Relaxed structures from a DFT study of these cases:
- RuO4 adsorbed on a full inhibitor layer of butanethiol (bound by BuSH → C4H9S* + ½ H2; 5.6 per nm²) on bare TiN(100)
- the reaction [C4H9S]* + RuO4 → [C4H9S]ORuO3* at a full inhibitor layer of butanethiol (bound by BuSH → C4H9S* + ½ H2; 5.6 per nm²) on bare TiN(100)
- the reaction RuO4 → RuO3* + O* at a full inhibitor layer of butanethiol (bound by BuSH → C4H9S* + ½ H2; 5.6 per nm²) on bare TiN(100)
- RuO4 adsorbed on a full inhibitor layer of butanethiol (bound by BuSH → C4H9S* + ½ H2; 5.6 per nm²), less one molecule per cell, on bare TiN(100)
- the reaction RuO4 → RuO3* + O* at a full inhibitor layer of butanethiol (bound by BuSH → C4H9S* + ½ H2; 5.6 per nm²), less one molecule per cell, on bare TiN(100)

They can include metastable forms and reference structures, such as a clean host or a free molecule. Learned potentials proposed many of the starting structures, and made any amorphous part.

A slab (C36H81N80O4RuS9Ti80), relaxed in r2SCAN+rVV10 with the first 80 atoms held:
291
Lattice="13.3585 0 0 0 13.3585 0 0 0 27.5" pbc="T T F"
N 0 0 6
N 6.679 0 6
Ti 4.676 0.668 6
Ti 11.355 0.668 6
N 2.672 1.336 6
N 9.351 1.336 6
Ti 0.668 2.004 6
Ti 7.347 2.004 6
N 5.343 2.672 6
N 12.023 2.672 6
Ti 3.34 3.34 6
Ti 10.019 3.34 6
N 1.336 4.008 6
N 8.015 4.008 6
Ti 6.011 4.676 6
Ti 12.691 4.676 6
N 4.008 5.343 6
N 10.687 5.343 6
Ti 2.004 6.011 6
Ti 8.683 6.011 6
N 0 6.679 6
N 6.679 6.679 6
Ti 4.676 7.347 6
Ti 11.355 7.347 6
N 2.672 8.015 6
N 9.351 8.015 6
Ti 0.668 8.683 6
Ti 7.347 8.683 6
N 5.343 9.351 6
N 12.023 9.351 6
Ti 3.34 10.019 6
Ti 10.019 10.019 6
N 1.336 10.687 6
N 8.015 10.687 6
Ti 6.011 11.355 6
Ti 12.691 11.355 6
N 4.008 12.023 6
N 10.687 12.023 6
Ti 2.004 12.691 6
Ti 8.683 12.691 6
Ti 0 0 8.112
Ti 6.679 0 8.112
N 4.676 0.668 8.112
N 11.355 0.668 8.112
Ti 2.672 1.336 8.112
Ti 9.351 1.336 8.112
N 0.668 2.004 8.112
N 7.347 2.004 8.112
Ti 5.343 2.672 8.112
Ti 12.023 2.672 8.112
N 3.34 3.34 8.112
N 10.019 3.34 8.112
Ti 1.336 4.008 8.112
Ti 8.015 4.008 8.112
N 6.011 4.676 8.112
N 12.691 4.676 8.112
Ti 4.008 5.343 8.112
Ti 10.687 5.343 8.112
N 2.004 6.011 8.112
N 8.683 6.011 8.112
Ti 0 6.679 8.112
Ti 6.679 6.679 8.112
N 4.676 7.347 8.112
N 11.355 7.347 8.112
Ti 2.672 8.015 8.112
Ti 9.351 8.015 8.112
N 0.668 8.683 8.112
N 7.347 8.683 8.112
Ti 5.343 9.351 8.112
Ti 12.023 9.351 8.112
N 3.34 10.019 8.112
N 10.019 10.019 8.112
Ti 1.336 10.687 8.112
Ti 8.015 10.687 8.112
N 6.011 11.355 8.112
N 12.691 11.355 8.112
Ti 4.008 12.023 8.112
Ti 10.687 12.023 8.112
N 2.004 12.691 8.112
N 8.683 12.691 8.112
Ti 4.696 0.655 10.214
Ti 11.373 0.671 10.218
N 2.678 1.336 10.235
Ti 0.653 1.997 10.209
Ti 7.363 2.022 10.241
Ti 10.022 3.321 10.245
Ti 5.996 4.66 10.245
Ti 12.7 4.686 10.221
N 10.681 5.347 10.24
Ti 1.981 6.003 10.24
Ti 8.664 6.025 10.21
Ti 4.682 7.335 10.239
Ti 11.338 7.374 10.221
Ti 0.678 8.69 10.222
Ti 7.329 8.678 10.236
Ti 3.332 10 10.232
Ti 10.024 10.035 10.223
Ti 12.676 11.345 10.232
Ti 6.028 11.357 10.223
Ti 2.018 12.666 10.202
Ti 8.675 12.7 10.246
N 6.686 0.012 10.269
N 9.361 1.331 10.28
N 5.342 2.665 10.275
N 12.025 2.68 10.261
Ti 3.339 3.36 10.253
N 1.329 4 10.275
N 8.016 4.015 10.277
N 3.993 5.345 10.281
N 6.672 6.668 10.274
N 13.343 6.693 10.266
N 2.673 7.998 10.274
N 9.338 8.033 10.262
N 5.335 9.353 10.27
N 12.024 9.351 10.265
N 1.331 10.686 10.264
N 8.02 10.683 10.271
N 4.02 12.004 10.258
N 10.682 12.037 10.27
N 0.012 13.341 10.261
N 4.622 0.618 12.247
N 11.445 0.696 12.246
Ti 2.693 1.333 12.216
N 0.712 1.932 12.239
Ti 10.678 5.349 12.222
N 8.728 6.057 12.236
N 2.081 12.698 12.216
N 7.423 2.04 12.294
N 5.936 4.638 12.306
N 12.65 4.747 12.28
N 1.903 5.978 12.294
N 11.277 7.342 12.282
N 4.727 7.373 12.272
N 0.72 8.71 12.255
N 7.274 8.651 12.292
N 3.271 9.978 12.29
N 10.077 10.06 12.256
N 12.628 11.33 12.297
N 6.075 11.387 12.253
N 8.619 12.666 12.3
Ti 6.668 0.036 12.378
Ti 9.387 1.336 12.396
Ti 5.349 2.661 12.393
Ti 12.057 2.666 12.375
N 3.324 3.327 12.441
N 10.036 3.347 12.423
Ti 1.273 3.997 12.373
Ti 8.024 4.025 12.396
Ti 3.971 5.332 12.402
Ti 6.692 6.647 12.383
Ti 13.324 6.725 12.37
Ti 2.684 7.981 12.375
Ti 9.329 8.057 12.374
Ti 12.03 9.342 12.381
Ti 5.336 9.366 12.384
Ti 1.332 10.706 12.375
Ti 8.027 10.679 12.38
Ti 4.032 11.979 12.363
Ti 10.684 12.059 12.387
Ti 0.036 13.319 12.372
S 10.284 0.129 14.5
S 6.079 1.445 14.522
S 13.314 3.017 14.512
S 7.659 5.412 14.523
S 3.58 6.693 14.517
S 12.935 8.196 14.537
S 8.916 9.468 14.506
S 4.922 10.777 14.501
S 0.985 12.18 14.474
H 3.936 0.371 14.73
H 12.021 5.006 14.854
H 1.382 5.906 15.119
H 2.747 9.926 15.118
H 5.491 4.6 15.181
H 6.738 8.646 15.161
H 12.159 11.502 15.245
H 8.098 12.679 15.158
H 10.748 7.459 15.274
C 4.608 0.885 15.432
H 3.649 2.819 15.424
H 10.462 3.171 15.513
C 12.363 4.194 15.511
C 3.695 10.078 15.647
C 6.442 4.746 15.703
C 2.334 6.001 15.653
C 7.688 8.813 15.681
C 13.134 11.65 15.721
C 9.05 12.853 15.673
C 11.708 7.644 15.768
H 2.667 4.998 15.93
H 4.066 9.09 15.931
H 1.922 1.132 15.987
H 6.796 3.76 16.012
H 8.057 7.836 16.003
H 9.417 11.88 16.011
C 3.875 2.015 16.14
H 0.111 10.68 16.092
H 4.936 0.134 16.154
C 11.194 3.546 16.239
H 13.056 4.634 16.233
H 12.07 6.696 16.164
H 12.703 0.273 16.435
H 8.407 1.373 16.491
H 11.136 9.578 16.523
H 7.083 10.698 16.52
H 10.135 5.376 16.643
H 5.855 6.623 16.567
H 1.815 7.869 16.56
H 3.039 11.904 16.576
C 8.877 0.45 16.844
C 2.581 1.515 16.773
H 11.557 2.669 16.787
C 13.055 12.676 16.843
H 4.527 2.448 16.906
H 1.547 3.404 16.909
C 6.267 5.665 16.901
C 2.192 6.892 16.88
C 11.553 8.642 16.907
C 7.51 9.752 16.866
C 3.502 10.957 16.874
H 9.864 0.727 17.23
C 10.532 4.523 17.205
H 0.703 12.856 17.235
H 7.249 5.876 17.341
H 3.188 7.063 17.306
H 12.545 8.878 17.311
H 8.495 9.987 17.286
H 4.476 11.21 17.306
H 2.811 0.666 17.424
H 8.613 3.532 17.377
H 4.375 4.85 17.526
H 5.642 8.929 17.546
H 1.666 10.024 17.491
C 1.853 2.587 17.566
H 0.278 6.169 17.553
H 9.681 7.858 17.632
H 11.141 12.044 17.601
H 7.049 12.944 17.589
H 11.298 4.922 17.88
C 2.644 10.264 17.927
H 0.954 2.186 18.042
C 9.417 3.892 18.023
C 5.363 5.045 17.96
C 1.284 6.315 17.962
C 10.673 8.101 18.031
C 6.633 9.152 17.959
C 12.152 12.227 17.984
C 8.05 13.188 17.963
H 5.759 4.066 18.25
H 3.102 9.302 18.181
H 1.646 5.325 18.253
H 7.052 8.188 18.268
H 8.508 12.235 18.254
H 2.488 3.002 18.354
H 11.093 7.157 18.393
H 12.51 11.266 18.37
H 9.783 3.039 18.597
O 4.812 0.099 18.731
H 8.984 4.607 18.727
H 11.754 0.858 18.752
H 7.417 1.66 18.948
H 0.806 8.196 18.941
H 10.142 10.036 18.868
H 6.068 11.031 18.909
H 4.806 6.895 18.961
H 2.036 12.069 18.977
C 12.109 13.247 19.114
C 7.933 0.726 19.186
C 5.217 5.91 19.203
C 1.196 7.207 19.194
C 10.542 9.073 19.195
C 6.494 10.06 19.175
C 2.459 11.085 19.192
H 13.103 0.041 19.541
H 8.921 0.981 19.579
H 2.181 7.348 19.646
H 7.467 10.245 19.636
H 6.187 6.071 19.683
H 11.516 9.264 19.655
H 3.416 11.246 19.693
O 4.738 2.601 19.941
H 4.561 5.435 19.934
H 5.849 9.609 19.932
H 1.793 10.584 19.899
H 11.443 12.928 19.918
H 7.378 0.232 19.985
H 0.542 6.772 19.951
H 9.88 8.681 19.969
Ru 4.299 0.965 20.109
O 2.607 0.854 20.234
O 5.026 0.305 21.492

A slab (C36H81N80S9Ti80), relaxed in r2SCAN+rVV10 with the first 80 atoms held:
286
Lattice="13.3585 0 0 0 13.3585 0 0 0 27.5" pbc="T T F"
N 0 0 6
N 6.679 0 6
Ti 4.676 0.668 6
Ti 11.355 0.668 6
N 2.672 1.336 6
N 9.351 1.336 6
Ti 0.668 2.004 6
Ti 7.347 2.004 6
N 5.343 2.672 6
N 12.023 2.672 6
Ti 3.34 3.34 6
Ti 10.019 3.34 6
N 1.336 4.008 6
N 8.015 4.008 6
Ti 6.011 4.676 6
Ti 12.691 4.676 6
N 4.008 5.343 6
N 10.687 5.343 6
Ti 2.004 6.011 6
Ti 8.683 6.011 6
N 0 6.679 6
N 6.679 6.679 6
Ti 4.676 7.347 6
Ti 11.355 7.347 6
N 2.672 8.015 6
N 9.351 8.015 6
Ti 0.668 8.683 6
Ti 7.347 8.683 6
N 5.343 9.351 6
N 12.023 9.351 6
Ti 3.34 10.019 6
Ti 10.019 10.019 6
N 1.336 10.687 6
N 8.015 10.687 6
Ti 6.011 11.355 6
Ti 12.691 11.355 6
N 4.008 12.023 6
N 10.687 12.023 6
Ti 2.004 12.691 6
Ti 8.683 12.691 6
Ti 0 0 8.112
Ti 6.679 0 8.112
N 4.676 0.668 8.112
N 11.355 0.668 8.112
Ti 2.672 1.336 8.112
Ti 9.351 1.336 8.112
N 0.668 2.004 8.112
N 7.347 2.004 8.112
Ti 5.343 2.672 8.112
Ti 12.023 2.672 8.112
N 3.34 3.34 8.112
N 10.019 3.34 8.112
Ti 1.336 4.008 8.112
Ti 8.015 4.008 8.112
N 6.011 4.676 8.112
N 12.691 4.676 8.112
Ti 4.008 5.343 8.112
Ti 10.687 5.343 8.112
N 2.004 6.011 8.112
N 8.683 6.011 8.112
Ti 0 6.679 8.112
Ti 6.679 6.679 8.112
N 4.676 7.347 8.112
N 11.355 7.347 8.112
Ti 2.672 8.015 8.112
Ti 9.351 8.015 8.112
N 0.668 8.683 8.112
N 7.347 8.683 8.112
Ti 5.343 9.351 8.112
Ti 12.023 9.351 8.112
N 3.34 10.019 8.112
N 10.019 10.019 8.112
Ti 1.336 10.687 8.112
Ti 8.015 10.687 8.112
N 6.011 11.355 8.112
N 12.691 11.355 8.112
Ti 4.008 12.023 8.112
Ti 10.687 12.023 8.112
N 2.004 12.691 8.112
N 8.683 12.691 8.112
Ti 4.683 0.652 10.216
Ti 11.37 0.678 10.227
N 2.669 1.338 10.236
Ti 0.644 1.993 10.23
Ti 7.353 2.016 10.239
Ti 10.015 3.329 10.242
Ti 3.362 3.351 10.236
N 1.337 4.006 10.238
Ti 5.997 4.666 10.233
Ti 12.681 4.691 10.21
Ti 1.992 6.026 10.219
Ti 8.694 6.012 10.23
Ti 4.687 7.34 10.233
Ti 11.337 7.344 10.234
Ti 0.674 8.695 10.221
Ti 7.334 8.673 10.236
Ti 3.33 10.003 10.232
Ti 10.031 10.026 10.224
Ti 6.027 11.355 10.223
Ti 12.678 11.361 10.238
Ti 2.011 12.675 10.207
Ti 8.672 12.688 10.237
N 6.68 0.008 10.267
N 9.355 1.329 10.274
N 5.345 2.662 10.267
N 12.02 2.682 10.27
N 8.011 4.013 10.273
N 3.999 5.348 10.267
N 10.684 5.336 10.271
N 6.682 6.666 10.273
N 13.348 6.694 10.261
N 2.676 8.008 10.267
N 9.343 8.023 10.268
N 12.025 9.347 10.268
N 5.338 9.353 10.267
N 1.329 10.691 10.264
N 8.021 10.677 10.27
N 4.015 12.005 10.258
N 10.682 12.036 10.269
N 0.007 13.352 10.27
N 4.614 0.62 12.243
Ti 2.671 1.34 12.221
Ti 1.336 4.007 12.224
N 12.742 4.717 12.239
N 2.069 12.708 12.23
N 11.43 0.706 12.265
N 7.403 2.027 12.297
N 9.963 3.312 12.312
N 5.934 4.638 12.287
N 1.928 5.992 12.265
N 8.74 6.04 12.267
N 11.289 7.32 12.296
N 4.73 7.373 12.278
N 7.279 8.647 12.291
N 0.725 8.715 12.25
N 3.274 9.985 12.289
N 10.078 10.054 12.258
N 12.628 11.331 12.303
N 6.069 11.381 12.259
N 8.615 12.66 12.288
Ti 6.659 0.032 12.367
Ti 9.367 1.317 12.377
N 0.675 2.007 12.401
Ti 5.339 2.657 12.376
Ti 12.031 2.695 12.391
N 3.332 3.336 12.425
Ti 8.012 4.023 12.383
Ti 3.988 5.346 12.381
Ti 10.709 5.313 12.378
Ti 6.69 6.652 12.374
Ti 13.337 6.722 12.367
Ti 2.686 7.983 12.365
Ti 9.344 8.034 12.375
Ti 12.036 9.341 12.374
Ti 5.336 9.369 12.379
Ti 1.328 10.717 12.372
Ti 8.028 10.667 12.37
Ti 4.029 11.979 12.356
Ti 10.683 12.051 12.376
Ti 0.025 13.349 12.376
S 10.239 0.086 14.511
S 6.034 1.448 14.53
S 11.684 4.085 14.543
S 7.597 5.389 14.529
S 3.556 6.668 14.522
S 12.946 8.148 14.513
S 8.93 9.429 14.51
S 4.925 10.761 14.52
S 0.955 12.16 14.504
H 3.929 0.295 14.716
H 8.044 12.582 15.012
H 1.356 5.804 15.063
H 2.748 9.914 15.141
H 9.528 3.249 15.218
H 5.412 4.579 15.151
H 10.758 7.364 15.171
H 6.758 8.588 15.155
H 12.131 11.408 15.202
H 3.388 2.668 15.282
C 4.558 0.865 15.413
C 2.297 5.931 15.613
C 8.944 12.79 15.602
C 10.48 3.414 15.735
C 6.359 4.715 15.682
C 11.713 7.51 15.688
C 7.71 8.745 15.675
C 3.698 10.06 15.667
C 13.086 11.578 15.71
H 2.655 4.937 15.901
H 6.705 3.722 15.982
H 12.061 6.526 16.008
H 8.078 7.762 15.976
H 4.061 9.069 15.954
H 9.299 11.831 15.987
C 3.749 1.979 16.06
H 10.852 2.438 16.054
H 0.077 10.61 16.078
H 4.894 0.148 16.165
H 1.973 0.783 16.162
H 8.278 1.345 16.297
H 12.603 0.182 16.435
H 1.674 7.767 16.521
H 11.121 9.396 16.53
H 7.082 10.601 16.544
H 9.908 5.308 16.57
H 5.776 6.583 16.558
H 3.03 11.881 16.586
C 8.622 0.4 16.728
H 4.39 2.569 16.722
H 1.264 3.134 16.688
C 2.567 1.408 16.836
C 2.087 6.805 16.843
C 12.932 12.578 16.845
C 10.293 4.346 16.923
C 6.179 5.621 16.889
C 11.55 8.449 16.875
C 7.528 9.659 16.877
C 3.507 10.945 16.89
H 6.723 12.817 17.055
H 9.532 0.62 17.296
H 7.16 5.824 17.335
H 3.063 7.018 17.295
H 12.539 8.683 17.286
H 8.511 9.904 17.296
H 4.488 11.207 17.304
H 0.551 12.75 17.308
H 11.269 4.542 17.385
H 0.202 5.955 17.444
H 10.975 11.92 17.449
C 1.682 2.476 17.455
H 8.368 3.586 17.505
H 4.276 4.829 17.505
H 5.676 8.795 17.547
H 2.946 0.74 17.619
H 9.686 7.629 17.568
H 1.696 9.991 17.553
C 7.55 13.207 17.66
C 5.262 5.015 17.946
C 1.179 6.171 17.89
C 11.951 12.107 17.911
H 0.844 2.035 17.999
C 9.344 3.767 17.967
C 10.68 7.853 17.975
C 6.663 9.031 17.963
C 2.672 10.265 17.97
H 6.582 1.734 18.089
H 2.248 3.095 18.156
H 5.653 4.035 18.246
H 1.594 5.204 18.189
H 7.952 12.349 18.209
H 9.711 2.785 18.285
H 11.102 6.891 18.286
H 7.1 8.072 18.262
H 3.152 9.32 18.254
H 12.287 11.145 18.314
C 7.019 0.891 18.633
H 11.491 0.732 18.656
H 8.806 5.653 18.901
H 4.721 6.884 18.911
H 0.594 8.027 18.858
H 10.133 9.738 18.906
H 6.049 10.877 18.928
H 1.978 12.07 18.954
C 11.804 13.116 19.042
C 1.011 7.052 19.121
C 9.178 4.666 19.185
C 5.117 5.901 19.177
C 10.548 8.766 19.186
C 6.505 9.919 19.189
C 2.482 11.133 19.205
H 6.248 0.476 19.287
H 7.818 1.286 19.266
H 1.974 7.229 19.606
H 11.524 8.947 19.645
H 7.476 10.133 19.645
H 12.755 13.26 19.562
H 10.133 4.813 19.697
H 6.084 6.058 19.661
H 3.445 11.387 19.657
H 11.065 12.794 19.779
H 8.476 4.237 19.903
H 4.442 5.457 19.912
H 0.347 6.591 19.855
H 9.897 8.33 19.947
H 5.877 9.445 19.946
H 1.882 10.625 19.963

A slab (C36H81N80O4RuS9Ti80), relaxed in r2SCAN+rVV10 with the first 80 atoms held:
291
Lattice="13.3585 0 0 0 13.3585 0 0 0 27.5" pbc="T T F"
N 0 0 6
N 6.679 0 6
Ti 4.676 0.668 6
Ti 11.355 0.668 6
N 2.672 1.336 6
N 9.351 1.336 6
Ti 0.668 2.004 6
Ti 7.347 2.004 6
N 5.343 2.672 6
N 12.023 2.672 6
Ti 3.34 3.34 6
Ti 10.019 3.34 6
N 1.336 4.008 6
N 8.015 4.008 6
Ti 6.011 4.676 6
Ti 12.691 4.676 6
N 4.008 5.343 6
N 10.687 5.343 6
Ti 2.004 6.011 6
Ti 8.683 6.011 6
N 0 6.679 6
N 6.679 6.679 6
Ti 4.676 7.347 6
Ti 11.355 7.347 6
N 2.672 8.015 6
N 9.351 8.015 6
Ti 0.668 8.683 6
Ti 7.347 8.683 6
N 5.343 9.351 6
N 12.023 9.351 6
Ti 3.34 10.019 6
Ti 10.019 10.019 6
N 1.336 10.687 6
N 8.015 10.687 6
Ti 6.011 11.355 6
Ti 12.691 11.355 6
N 4.008 12.023 6
N 10.687 12.023 6
Ti 2.004 12.691 6
Ti 8.683 12.691 6
Ti 0 0 8.112
Ti 6.679 0 8.112
N 4.676 0.668 8.112
N 11.355 0.668 8.112
Ti 2.672 1.336 8.112
Ti 9.351 1.336 8.112
N 0.668 2.004 8.112
N 7.347 2.004 8.112
Ti 5.343 2.672 8.112
Ti 12.023 2.672 8.112
N 3.34 3.34 8.112
N 10.019 3.34 8.112
Ti 1.336 4.008 8.112
Ti 8.015 4.008 8.112
N 6.011 4.676 8.112
N 12.691 4.676 8.112
Ti 4.008 5.343 8.112
Ti 10.687 5.343 8.112
N 2.004 6.011 8.112
N 8.683 6.011 8.112
Ti 0 6.679 8.112
Ti 6.679 6.679 8.112
N 4.676 7.347 8.112
N 11.355 7.347 8.112
Ti 2.672 8.015 8.112
Ti 9.351 8.015 8.112
N 0.668 8.683 8.112
N 7.347 8.683 8.112
Ti 5.343 9.351 8.112
Ti 12.023 9.351 8.112
N 3.34 10.019 8.112
N 10.019 10.019 8.112
Ti 1.336 10.687 8.112
Ti 8.015 10.687 8.112
N 6.011 11.355 8.112
N 12.691 11.355 8.112
Ti 4.008 12.023 8.112
Ti 10.687 12.023 8.112
N 2.004 12.691 8.112
N 8.683 12.691 8.112
N 0.009 0 10.177
Ti 4.669 0.65 10.213
Ti 7.349 2.016 10.212
Ti 10.002 3.321 10.235
Ti 3.321 3.354 10.223
Ti 5.993 4.668 10.236
Ti 12.729 4.668 10.219
Ti 1.985 6 10.237
Ti 8.677 6.019 10.213
Ti 11.336 7.338 10.219
Ti 4.681 7.352 10.23
Ti 0.672 8.698 10.231
Ti 7.337 8.675 10.23
Ti 3.322 10.021 10.239
Ti 10.044 10.032 10.229
Ti 6.038 11.35 10.213
Ti 8.682 12.696 10.243
N 6.68 0.006 10.262
Ti 11.414 0.648 10.267
N 2.677 1.34 10.262
N 9.354 1.327 10.264
Ti 0.661 1.966 10.31
N 5.337 2.668 10.269
N 12.022 2.671 10.267
N 1.336 3.993 10.251
N 8.007 4.017 10.26
N 10.688 5.332 10.254
N 3.996 5.35 10.273
N 6.675 6.67 10.265
N 13.349 6.688 10.263
N 2.67 8.01 10.277
N 9.345 8.026 10.259
N 12.027 9.342 10.267
N 5.338 9.357 10.266
N 1.329 10.7 10.27
N 8.032 10.678 10.269
Ti 12.705 11.39 10.28
N 4.014 12.009 10.265
N 10.693 12.033 10.273
Ti 1.961 12.704 10.286
N 11.319 0.735 12.227
N 7.407 2.03 12.238
N 8.728 6.042 12.248
N 6.091 11.382 12.228
N 2.124 12.65 12.25
N 4.652 0.624 12.27
N 0.648 2.009 12.319
Ti 11.948 2.662 12.318
N 9.966 3.321 12.328
N 5.938 4.648 12.29
N 12.695 4.702 12.27
Ti 10.688 5.345 12.285
N 1.932 6.003 12.265
N 11.276 7.311 12.274
N 4.734 7.384 12.256
N 0.72 8.72 12.263
N 7.284 8.651 12.287
N 3.284 9.991 12.301
N 10.085 10.05 12.259
N 12.611 11.233 12.301
N 8.623 12.663 12.291
Ti 6.657 0.022 12.36
Ti 9.334 1.292 12.379
Ti 2.797 1.36 12.401
Ti 5.393 2.669 12.379
N 3.368 3.358 12.362
Ti 8.019 4.031 12.364
Ti 3.982 5.365 12.373
Ti 6.691 6.648 12.371
Ti 13.341 6.695 12.355
Ti 2.687 8.023 12.383
Ti 9.326 8.033 12.369
Ti 12.018 9.287 12.389
Ti 5.362 9.368 12.378
Ti 8.052 10.678 12.367
Ti 1.261 10.758 12.396
Ti 4.028 11.956 12.371
Ti 10.77 12.064 12.383
Ti 1.317 4.027 12.632
Ti 0.668 0.657 13.902
O 2.339 1.164 14.202
O 1.172 3.924 14.372
S 10.308 0.01 14.519
S 6.275 1.528 14.507
S 7.584 5.408 14.514
S 3.602 6.817 14.519
S 12.926 8.048 14.526
S 8.948 9.375 14.509
S 5.058 10.815 14.509
S 11.449 3.962 14.705
S 1.076 11.715 14.728
H 5.39 4.601 15.117
O 13.169 1.54 15.156
H 10.757 7.185 15.176
H 6.771 8.546 15.162
H 9.266 3.167 15.26
H 1.416 6.149 15.277
H 2.994 9.892 15.34
H 8.191 12.454 15.268
H 4.366 0.318 15.359
H 12.175 11.138 15.353
H 4.187 2.053 15.52
C 4.89 1.227 15.655
C 6.338 4.725 15.653
C 11.71 7.349 15.693
C 7.731 8.681 15.674
C 9.174 12.609 15.727
C 10.198 3.264 15.827
Ru 0.004 3.357 15.785
C 2.393 6.233 15.755
C 3.963 10.128 15.785
H 6.685 3.728 15.931
H 8.091 7.686 15.945
C 13.127 11.207 15.888
H 12.09 6.37 15.995
H 9.58 11.622 15.96
H 10.542 2.262 16.089
H 2.698 5.228 16.055
H 4.411 9.183 16.103
H 0.038 10.202 16.214
H 5.728 6.562 16.581
H 1.925 8.134 16.619
H 11.095 9.199 16.6
H 7.101 10.503 16.611
H 3.327 12.003 16.61
H 9.65 5.137 16.711
H 12.667 13.136 16.716
H 8.493 1.01 16.757
C 6.157 5.601 16.881
C 2.321 7.168 16.95
C 11.522 8.241 16.911
C 7.583 9.564 16.903
C 9.062 0.102 16.986
C 10.022 4.162 17.042
C 3.807 11.083 16.959
C 5.336 1.161 17.106
C 13.041 12.169 17.063
H 5.837 0.206 17.296
H 10.064 0.425 17.293
H 6.08 1.941 17.306
H 7.141 5.815 17.315
H 3.331 7.357 17.332
H 8.579 9.826 17.275
H 4.798 11.364 17.336
O 0.266 3.729 17.383
H 12.503 8.456 17.352
H 11.001 4.333 17.505
H 4.289 4.735 17.51
H 9.648 7.392 17.541
H 0.689 12.348 17.459
H 8.097 3.395 17.636
H 0.449 6.392 17.668
H 5.802 8.617 17.662
H 1.989 10.217 17.695
H 3.405 0.568 17.839
H 3.671 2.295 17.849
H 11.148 11.437 17.768
H 7.435 12.334 17.827
C 5.277 4.941 17.937
C 10.635 7.597 17.971
C 6.797 8.895 18.026
C 4.156 1.334 18.056
C 9.082 3.572 18.085
C 1.448 6.603 18.065
C 2.984 10.463 18.082
C 8.409 12.716 18.145
H 5.702 3.966 18.199
H 11.053 6.623 18.246
C 12.147 11.634 18.174
H 7.29 7.954 18.296
H 9.456 2.592 18.392
H 1.845 5.632 18.379
H 3.437 9.509 18.372
H 9.01 11.832 18.386
H 12.529 10.666 18.518
H 11.687 0.215 19.029
H 8.575 5.46 19.036
H 4.693 6.758 18.977
H 0.906 8.494 18.993
H 10.075 9.438 18.98
H 6.141 10.7 19.043
H 2.374 12.302 19.068
H 7.617 1.086 19.188
C 5.129 5.781 19.199
C 10.487 8.454 19.221
C 8.943 4.467 19.309
C 1.335 7.527 19.27
C 6.66 9.765 19.268
C 2.851 11.35 19.311
C 8.242 0.214 19.391
C 12.05 12.594 19.351
C 4.565 1.268 19.52
H 5.067 0.324 19.746
H 6.1 5.954 19.669
H 2.315 7.721 19.715
H 11.455 8.613 19.702
H 7.639 10.024 19.678
H 3.83 11.574 19.741
H 9.208 0.573 19.755
H 5.26 2.074 19.769
H 9.908 4.601 19.804
H 13.03 12.745 19.81
H 4.486 5.288 19.931
H 9.824 7.984 19.95
H 8.249 4.041 20.038
H 0.7 7.089 20.043
H 6.095 9.252 20.049
H 2.251 10.864 20.084
H 11.373 12.219 20.121
H 3.702 1.355 20.182
H 7.772 13.007 20.199
